Relaxed point defects in PtAsS (Pca21)

Each is one defect in a periodic cell, named by the atoms that it adds and removes. Nearby atoms may have rearranged, and its site needn't be the most stable one. Unless it was free, the lattice is the bulk crystal's, which may come from another functional.

One S vacancy (As16Pt16S15), relaxed in r2SCAN:
47
Lattice="-5.9065 -5.9043 6.1873 5.9065 -5.9043 6.1873 5.9065 5.9043 6.1873" pbc="T T T"
Pt 0.032 -1.43 3.068
Pt 2.925 1.497 3.104
S 2.291 -2.148 3.767
As -0.594 -0.77 5.421
As -3.647 -5.084 5.524
As 2.272 -5.108 5.525
As 2.329 0.801 5.457
Pt 5.877 -4.489 6.201
Pt 3.024 -1.455 6.188
Pt -0.001 -4.415 6.317
S 3.672 -3.764 6.818
S -2.316 -3.71 6.835
S 0.703 -2.113 6.773
S 3.628 2.132 6.773
As 6.557 -5.012 8.514
As -2.274 -6.698 8.645
As 3.614 -6.717 8.611
As 0.655 -5.111 8.632
As 3.615 -0.805 8.563
As 6.556 0.774 8.55
Pt 2.937 -4.44 9.332
Pt -0.064 -1.504 9.256
Pt 5.845 -1.432 9.344
Pt 8.834 1.448 9.317
Pt 2.928 1.453 9.341
Pt -0.018 -7.367 9.375
S 2.24 -2.134 9.85
S 8.1 -2.126 9.829
S 5.239 2.156 9.847
S 5.231 -3.71 9.882
S 2.286 -8.055 10.04
S -0.695 -3.777 9.955
As -0.708 -0.849 11.624
As 2.299 -5.118 11.671
As 5.211 -0.761 11.769
As -0.431 -6.931 11.877
Pt 3.03 -7.363 12.344
Pt 0.02 -4.474 12.379
Pt 5.973 -4.42 12.393
Pt 8.861 -1.491 12.431
Pt 2.955 -1.434 12.495
S 3.639 -3.742 12.967
S 0.647 -2.147 12.978
S 6.562 -2.114 13.083
As 3.549 -6.723 14.705
As 6.556 -5.102 14.774
S 5.218 -3.776 16.159
